Relaxed crystal structures

Fe2GaAl (Pmmm), relaxed in r2SCAN:
{"group": "Pmmm", "cell": {"a": 5.221, "b": 5.581, "c": 7.124}, "sites": [["Fe", "8A", 0.2513, 0.249, 0.2497], ["Ga", "1a", 0, 0, 0], ["Ga", "1b", 0.5, 0, 0], ["Ga", "1c", 0, 0, 0.5], ["Ga", "1e", 0, 0.5, 0], ["Al", "1d", 0.5, 0, 0.5], ["Al", "1f", 0.5, 0.5, 0], ["Al", "1g", 0, 0.5, 0.5], ["Al", "1h", 0.5, 0.5, 0.5]]}

Fe3GaGe2 (P6/mmm), relaxed in r2SCAN:
{"group": "P6/mmm", "cell": {"a": 4.986, "c": 4.05}, "sites": [["Fe", "3f", 0.5, 0, 0], ["Ga", "1a", 0, 0, 0], ["Ge", "2d", "1/3", "2/3", 0.5]]}

Fe6Ga2B (P-62m), relaxed in r2SCAN:
{"group": "P-62m", "cell": {"a": 6.432, "c": 2.912}, "sites": [["Fe", "3f", 0.2397, 0, 0], ["Fe", "3g", 0.6399, 0, 0.5], ["Ga", "2c", "1/3", "2/3", 0], ["B", "1b", 0, 0, 0.5]]}

Fe6Ga2B (Fm-3m), relaxed in r2SCAN:
{"group": "Fm-3m", "cell": {"a": 7.508}, "sites": [["Fe", "24e", 0.2645, 0, 0], ["Ga", "8c", 0.25, 0.25, 0.25], ["B", "4a", 0, 0, 0]]}

MnFeGa2 (P4/mmm), relaxed in r2SCAN:
{"group": "P4/mmm", "cell": {"a": 3.796, "c": 3.728}, "sites": [["Mn", "1a", 0, 0, 0], ["Fe", "1c", 0.5, 0.5, 0], ["Ga", "2e", 0, 0.5, 0.5]]}

Fe6Ga2B (P4/mmm), relaxed in r2SCAN:
{"group": "P4/mmm", "cell": {"a": 3.927, "c": 6.848}, "sites": [["Fe", "2f", 0, 0.5, 0], ["Fe", "2h", 0.5, 0.5, 0.2852], ["Fe", "2e", 0, 0.5, 0.5], ["Ga", "2g", 0, 0, 0.2511], ["B", "1c", 0.5, 0.5, 0]]}
